Relaxed crystal structures

MnFe3Si8 (P4/mmm), relaxed in r2SCAN:
{"group": "P4/mmm", "cell": {"a": 2.698, "c": 20.418}, "sites": [["Mn", "1a", 0, 0, 0], ["Fe", "1b", 0, 0, 0.5], ["Fe", "2g", 0, 0, 0.2509], ["Si", "2h", 0.5, 0.5, 0.0683], ["Si", "2h", 0.5, 0.5, 0.1831], ["Si", "2h", 0.5, 0.5, 0.3181], ["Si", "2h", 0.5, 0.5, 0.4326]]}
